Relaxed structures: Bi2Ge2O7

In Bi2Ge2O7, one O atom in 21 (site 2 of 3) was replaced by H, S or Se. All runs used one cell of 33 atoms, in which the atoms and the lattice relaxed.

Bi2Ge2O7 (C2/m), relaxed in r2SCAN:
{"group": "C2/m", "cell": {"a": 7.323, "b": 9.101, "c": 4.935, "beta": 99.46}, "sites": [["Bi", "4g", 0, 0.2992, 0], ["Ge", "4i", 0.2296, 0, 0.4335], ["O", "2c", 0, 0, 0.5], ["O", "4i", 0.1183, 0.5, 0.2487], ["O", "8j", 0.2385, 0.3412, 0.7506]]}

Bi2Ge2O7 (C2/m), relaxed in r2SCAN+D3(BJ)-ATM+SOC:
{"group": "C2/m", "cell": {"a": 7.327, "b": 8.917, "c": 4.94, "beta": 98.88}, "sites": [["Bi", "4g", 0, 0.2953, 0], ["Ge", "4i", 0.2315, 0, 0.4397], ["O", "2c", 0, 0, 0.5], ["O", "4i", 0.1205, 0.5, 0.2415], ["O", "8j", 0.2333, 0.3385, 0.7434]]}

Bi2Ge2O7 (C2/m), relaxed in HISS+SOC:
{"group": "C2/m", "cell": {"a": 7.272, "b": 9.13, "c": 4.896, "beta": 99.52}, "sites": [["Bi", "4g", 0, 0.3033, 0], ["Ge", "4i", 0.2288, 0, 0.4332], ["O", "2c", 0, 0, 0.5], ["O", "4i", 0.12, 0.5, 0.2456], ["O", "8j", 0.2357, 0.3437, 0.7491]]}

H substituting for O (site 2 of 3) in Bi2Ge2O7 (C2/m), 1 in 21, relaxed in r2SCAN:
33
Lattice="4.5039 4.4461 -4.9274 4.5039 -4.4461 -4.9274 -6.4937 0 -5.1009" pbc="T T T"
Ge 3.832 0 -12.831
O 2.158 0 -12.201
Ge 0.395 0 -12.074
H 4.654 0 -11.501
O -0.052 -1.435 -11.186
O -0.052 1.435 -11.186
Bi 1.728 -2.634 -9.992
Bi 1.728 2.634 -9.992
O -0.338 -3.029 -8.881
O -0.338 3.029 -8.881
O -1.393 0 -8.762
O 3.41 -1.428 -8.668
O 3.41 1.428 -8.668
O 6.164 0 -8.567
Ge 2.972 0 -7.757
O 1.21 0 -7.674
Ge -0.501 0 -7.215
O 2.727 -3.003 -6.256
O -0.836 -1.444 -6.285
O -3.41 0 -6.342
O -0.836 1.444 -6.285
O 2.727 3.003 -6.256
O 3.786 0 -6.19
Bi 0.888 -2.679 -4.897
Bi 4.512 -1.811 -4.949
Bi 4.512 1.811 -4.949
Bi 0.888 2.679 -4.897
O -2.113 0 -3.801
O 2.457 -1.442 -3.681
O 2.457 1.442 -3.681
Ge 2.127 0 -2.737
Ge -1.334 0 -2.203
O 0.433 0 -2.222

H substituting for O (site 2 of 3) in Bi2Ge2O7 (C2/m), 1 in 21, relaxed in PBEsol:
33
Lattice="4.5076 4.5164 -4.9418 4.5076 -4.5164 -4.9418 -6.4217 0 -5.045" pbc="T T T"
Ge 3.906 0 -12.828
O 2.259 0 -12.101
Ge 0.483 0 -12.015
H 4.769 0 -11.486
O 0.036 -1.454 -11.134
O 0.036 1.454 -11.134
Bi 1.768 -2.694 -9.972
Bi 1.768 2.694 -9.972
O -0.3 -3.082 -8.873
O -0.3 3.082 -8.873
O 3.424 -1.447 -8.696
O -1.402 0 -8.691
O 3.424 1.447 -8.696
O 6.174 0 -8.573
O 1.22 0 -7.763
Ge 2.988 0 -7.793
Ge -0.457 0 -7.168
O -3.293 0 -6.34
O 2.774 -3.054 -6.232
O -0.738 -1.455 -6.215
O 3.801 0 -6.219
O -0.738 1.455 -6.215
O 2.774 3.054 -6.232
Bi 4.499 -1.818 -4.971
Bi 4.499 1.818 -4.971
Bi 0.9 -2.75 -4.901
Bi 0.9 2.75 -4.901
O -2.099 0 -3.753
O 2.42 -1.454 -3.736
O 2.42 1.454 -3.736
Ge 2.132 0 -2.775
Ge -1.302 0 -2.16
O 0.469 0 -2.155

H substituting for O (site 2 of 3) in Bi2Ge2O7 (C2/m), 1 in 21, relaxed in HSE06:
33
Lattice="4.5233 4.5881 -4.9437 4.5233 -4.5881 -4.9437 -6.4152 0 -5.0203" pbc="T T T"
Ge 3.897 0 -12.883
O 2.247 0 -12.23
Ge 0.512 0 -11.974
H 4.74 0 -11.576
O 0.101 -1.439 -11.084
O 0.101 1.439 -11.084
Bi 1.807 -2.791 -9.96
Bi 1.807 2.791 -9.96
O -0.308 -3.163 -8.901
O -0.308 3.163 -8.901
O 3.415 -1.429 -8.712
O -1.29 0 -8.667
O 3.415 1.429 -8.712
O 6.133 0 -8.518
Ge 3.017 0 -7.788
O 1.287 0 -7.524
Ge -0.421 0 -7.111
O -3.332 0 -6.324
O 3.888 0 -6.253
O 2.825 -3.15 -6.169
O -0.758 -1.444 -6.182
O -0.758 1.444 -6.182
O 2.825 3.15 -6.169
Bi 4.544 -1.799 -4.966
Bi 4.544 1.799 -4.966
Bi 0.926 -2.833 -4.869
Bi 0.926 2.833 -4.869
O 2.445 -1.449 -3.746
O -2.123 0 -3.697
O 2.445 1.449 -3.746
Ge 2.131 0 -2.807
O 0.449 0 -2.304
Ge -1.294 0 -2.124

S substituting for O (site 2 of 3) in Bi2Ge2O7 (C2/m), 1 in 21, relaxed in r2SCAN:
33
Lattice="4.4249 4.5343 -4.872 4.4249 -4.5343 -4.872 -6.4799 0 -5.1384" pbc="T T T"
O 1.787 0 -13.226
Ge 3.551 0 -12.997
Ge 0.306 0 -12.234
O 0.037 -1.413 -11.241
O 0.037 1.413 -11.241
S 3.729 0 -10.856
Bi 1.686 -2.681 -9.911
Bi 1.686 2.681 -9.911
O -0.331 -3.069 -8.887
O -0.331 3.069 -8.887
O -1.387 0 -8.762
O 5.668 0 -8.48
O 3.351 -1.554 -8.381
O 3.351 1.554 -8.381
O 1.195 0 -7.693
Ge 2.961 0 -7.673
Ge -0.497 0 -7.217
O -0.822 -1.419 -6.26
O -3.412 0 -6.268
O -0.822 1.419 -6.26
O 2.653 -3.125 -6.067
O 2.653 3.125 -6.067
O 3.668 0 -6.046
Bi 4.459 -1.807 -4.915
Bi 4.459 1.807 -4.915
Bi 0.828 -2.609 -4.794
Bi 0.828 2.609 -4.794
O -2.124 0 -3.729
O 2.56 -1.44 -3.594
O 2.56 1.44 -3.594
Ge 2.192 0 -2.665
O 0.437 0 -2.341
Ge -1.336 0 -2.136

S substituting for O (site 2 of 3) in Bi2Ge2O7 (C2/m), 1 in 21, relaxed in PBEsol:
33
Lattice="4.4133 4.5408 -4.8846 4.4133 -4.5408 -4.8846 -6.4397 0 -5.1307" pbc="T T T"
O 1.786 0 -13.282
Ge 3.559 0 -13.013
Ge 0.334 0 -12.23
O 0.075 -1.422 -11.23
O 0.075 1.422 -11.23
S 3.667 0 -10.855
Bi 1.707 -2.679 -9.919
Bi 1.707 2.679 -9.919
O -0.313 -3.062 -8.893
O -0.313 3.062 -8.893
O -1.429 0 -8.735
O 5.605 0 -8.454
O 3.339 -1.582 -8.398
O 3.339 1.582 -8.398
O 1.189 0 -7.84
Ge 2.967 0 -7.71
Ge -0.469 0 -7.223
O -3.337 0 -6.28
O -0.75 -1.424 -6.238
O -0.75 1.424 -6.238
O 2.673 -3.121 -6.068
O 3.629 0 -6.057
O 2.673 3.121 -6.068
Bi 4.443 -1.813 -4.932
Bi 4.443 1.813 -4.932
Bi 0.831 -2.623 -4.802
Bi 0.831 2.623 -4.802
O -2.124 0 -3.717
O 2.538 -1.458 -3.617
O 2.538 1.458 -3.617
Ge 2.212 0 -2.682
O 0.462 0 -2.314
Ge -1.314 0 -2.13

S substituting for O (site 2 of 3) in Bi2Ge2O7 (C2/m), 1 in 21, relaxed in HSE06:
33
Lattice="4.4388 4.6144 -4.8824 4.4388 -4.6144 -4.8824 -6.4409 0 -5.0954" pbc="T T T"
O 1.827 0 -13.168
Ge 3.589 0 -13.021
Ge 0.357 0 -12.176
O 0.094 -1.417 -11.193
O 0.094 1.417 -11.193
S 3.82 0 -10.884
Bi -1.965 -1.793 -10.011
Bi -1.965 1.793 -10.011
Bi 1.723 -2.778 -9.898
Bi 1.723 2.778 -9.898
O -0.315 -3.153 -8.907
O -0.315 3.153 -8.907
O -1.323 0 -8.708
O 5.692 0 -8.478
O 3.359 -1.543 -8.429
O 3.359 1.543 -8.429
Ge 2.992 0 -7.692
O 1.24 0 -7.57
Ge -0.456 0 -7.149
O -3.371 0 -6.26
O -0.789 -1.423 -6.201
O -0.789 1.423 -6.201
O 2.705 -3.199 -6.054
O 3.749 0 -6.086
O 2.705 3.199 -6.054
Bi 0.854 -2.705 -4.793
Bi 0.854 2.705 -4.793
O -2.125 0 -3.692
O 2.562 -1.435 -3.626
O 2.562 1.435 -3.626
Ge 2.188 0 -2.7
O 0.443 0 -2.371
Ge -1.313 0 -2.106

S substituting for O (site 2 of 3) in Bi2Ge2O7 (C2/m), 1 in 21, relaxed in HISS+SOC:
33
Lattice="4.4101 4.5433 -4.8417 4.4101 -4.5433 -4.8417 -6.4532 0 -5.1019" pbc="T T T"
O 1.794 0 -13.055
Ge 3.543 0 -12.919
Ge 0.29 0 -12.146
O -0.001 -1.401 -11.175
O -0.001 1.401 -11.175
S 3.795 0 -10.794
Bi -1.999 -1.776 -9.975
Bi -1.999 1.776 -9.975
Bi 1.674 -2.729 -9.857
Bi 1.674 2.729 -9.857
O -0.322 -3.097 -8.832
O -0.322 3.097 -8.832
O -1.309 0 -8.733
O 5.695 0 -8.476
O 3.347 -1.513 -8.345
O 3.347 1.513 -8.345
Ge 2.951 0 -7.607
O 1.214 0 -7.438
Ge -0.5 0 -7.152
O -0.884 -1.412 -6.238
O -3.434 0 -6.213
O -0.884 1.412 -6.238
O 2.62 -3.15 -6.051
O 2.62 3.15 -6.051
O 3.728 0 -6.014
Bi 0.832 -2.649 -4.777
Bi 0.832 2.649 -4.777
O -2.109 0 -3.729
O 2.579 -1.416 -3.566
O 2.579 1.416 -3.566
Ge 2.163 0 -2.656
O 0.421 0 -2.36
Ge -1.335 0 -2.132

Se substituting for O (site 2 of 3) in Bi2Ge2O7 (C2/m), 1 in 21, relaxed in r2SCAN (doubtful):
33
Lattice="4.4108 4.5557 -4.8857 4.4108 -4.5557 -4.8857 -6.4851 0 -5.1752" pbc="T T T"
O 1.725 0 -13.361
Ge 3.491 0 -13.129
Ge 0.291 0 -12.296
O 0.031 -1.414 -11.299
O 0.031 1.414 -11.299
Se 3.576 0 -10.871
Bi 1.687 -2.7 -9.958
Bi 1.687 2.7 -9.958
O -0.362 -3.088 -8.987
O -0.362 3.088 -8.987
O -1.401 0 -8.805
O 5.628 0 -8.484
O 3.337 -1.566 -8.374
O 3.337 1.566 -8.374
O 1.177 0 -7.758
Ge 2.942 0 -7.687
Ge -0.506 0 -7.258
O -0.815 -1.416 -6.289
O -3.399 0 -6.309
O -0.815 1.416 -6.289
O 2.634 -3.148 -6.072
O 3.629 0 -6.052
O 2.634 3.148 -6.072
Bi 4.454 -1.802 -4.941
Bi 4.454 1.802 -4.941
Bi 0.837 -2.617 -4.777
Bi 0.837 2.617 -4.777
O -2.12 0 -3.733
O 2.554 -1.442 -3.593
O 2.554 1.442 -3.593
Ge 2.191 0 -2.66
O 0.437 0 -2.324
Ge -1.341 0 -2.133

Se substituting for O (site 2 of 3) in Bi2Ge2O7 (C2/m), 1 in 21, relaxed in PBEsol:
33
Lattice="4.399 4.5543 -4.9012 4.399 -4.5543 -4.9012 -6.443 0 -5.1693" pbc="T T T"
O 1.725 0 -13.42
Ge 3.499 0 -13.149
Ge 0.32 0 -12.299
O 0.067 -1.424 -11.296
O 0.067 1.424 -11.296
Se 3.51 0 -10.875
Bi 1.709 -2.689 -9.972
Bi 1.709 2.689 -9.972
O -0.341 -3.074 -8.993
O -0.341 3.074 -8.993
O -1.439 0 -8.781
O 5.566 0 -8.463
O 3.323 -1.593 -8.399
O 3.323 1.593 -8.399
O 1.174 0 -7.901
Ge 2.947 0 -7.728
Ge -0.476 0 -7.265
O -0.738 -1.421 -6.269
O -3.32 0 -6.326
O -0.738 1.421 -6.269
O 2.653 -3.136 -6.079
O 3.588 0 -6.068
O 2.653 3.136 -6.079
Bi 4.438 -1.807 -4.961
Bi 4.438 1.807 -4.961
Bi 0.84 -2.625 -4.791
Bi 0.84 2.625 -4.791
O -2.115 0 -3.728
O 2.532 -1.458 -3.619
O 2.532 1.458 -3.619
Ge 2.211 0 -2.678
O 0.463 0 -2.29
Ge -1.319 0 -2.131

Se substituting for O (site 2 of 3) in Bi2Ge2O7 (C2/m), 1 in 21, relaxed in r2SCAN+D3(BJ)-ATM+SOC:
33
Lattice="4.3941 4.5065 -4.8722 4.3941 -4.5065 -4.8722 -6.4961 0 -5.193" pbc="T T T"
O 1.706 0 -13.346
Ge 3.467 0 -13.094
Ge 0.254 0 -12.307
O -0.012 -1.409 -11.309
O -0.012 1.409 -11.309
Se 3.556 0 -10.835
Bi 1.655 -2.655 -9.955
Bi 1.655 2.655 -9.955
O -0.368 -3.035 -8.953
O -0.368 3.035 -8.953
O -1.417 0 -8.842
O 5.615 0 -8.487
O 3.331 -1.563 -8.335
O 3.331 1.563 -8.335
O 1.157 0 -7.766
Ge 2.92 0 -7.661
Ge -0.534 0 -7.288
O -0.86 -1.417 -6.335
O -3.435 0 -6.295
O -0.86 1.417 -6.335
O 2.587 -3.104 -6.081
O 2.587 3.104 -6.081
O 3.59 0 -6.017
Bi 4.434 -1.801 -4.93
Bi 4.434 1.801 -4.93
Bi 0.817 -2.564 -4.777
Bi 0.817 2.564 -4.777
O -2.115 0 -3.76
O 2.564 -1.443 -3.56
O 2.564 1.443 -3.56
Ge 2.184 0 -2.639
O 0.426 0 -2.317
Ge -1.356 0 -2.152

Se substituting for O (site 2 of 3) in Bi2Ge2O7 (C2/m), 1 in 21, relaxed in HSE06:
33
Lattice="4.4234 4.6218 -4.8979 4.4234 -4.6218 -4.8979 -6.4519 0 -5.1414" pbc="T T T"
O 1.761 0 -13.315
Ge 3.525 0 -13.156
Ge 0.335 0 -12.253
O 0.075 -1.417 -11.267
O 0.075 1.417 -11.267
Se 3.639 0 -10.899
Bi -1.978 -1.788 -10.083
Bi -1.978 1.788 -10.083
Bi 1.721 -2.783 -9.955
Bi 1.721 2.783 -9.955
O -0.345 -3.159 -9.009
O -0.345 3.159 -9.009
O -1.338 0 -8.764
O 5.655 0 -8.493
O 3.346 -1.552 -8.423
O 3.346 1.552 -8.423
Ge 2.972 0 -7.706
O 1.218 0 -7.631
Ge -0.473 0 -7.198
O -3.366 0 -6.308
O -0.795 -1.418 -6.239
O -0.795 1.418 -6.239
O 2.677 -3.21 -6.07
O 3.716 0 -6.094
O 2.677 3.21 -6.07
Bi 0.863 -2.704 -4.782
Bi 0.863 2.704 -4.782
O -2.123 0 -3.708
O 2.555 -1.435 -3.626
O 2.555 1.435 -3.626
Ge 2.187 0 -2.694
O 0.441 0 -2.358
Ge -1.322 0 -2.114

Se substituting for O (site 2 of 3) in Bi2Ge2O7 (C2/m), 1 in 21, relaxed in HISS+SOC:
33
Lattice="4.3964 4.5642 -4.8555 4.3964 -4.5642 -4.8555 -6.4629 0 -5.1422" pbc="T T T"
O 1.731 0 -13.195
Ge 3.48 0 -13.052
Ge 0.269 0 -12.213
O -0.01 -1.401 -11.237
O -0.01 1.401 -11.237
Se 3.629 0 -10.808
Bi -2.009 -1.772 -10.038
Bi -2.009 1.772 -10.038
Bi 1.672 -2.749 -9.908
Bi 1.672 2.749 -9.908
O -0.357 -3.115 -8.932
O -0.357 3.115 -8.932
O -1.317 0 -8.784
O 5.658 0 -8.485
O 3.335 -1.522 -8.338
O 3.335 1.522 -8.338
Ge 2.937 0 -7.617
O 1.199 0 -7.477
Ge -0.513 0 -7.196
O -0.895 -1.409 -6.278
O -3.43 0 -6.256
O -0.895 1.409 -6.278
O 2.597 -3.174 -6.061
O 2.597 3.174 -6.061
O 3.706 0 -6.022
Bi 0.842 -2.66 -4.766
Bi 0.842 2.66 -4.766
O -2.105 0 -3.74
O 2.574 -1.417 -3.566
O 2.574 1.417 -3.566
Ge 2.162 0 -2.653
O 0.419 0 -2.343
Ge -1.341 0 -2.134
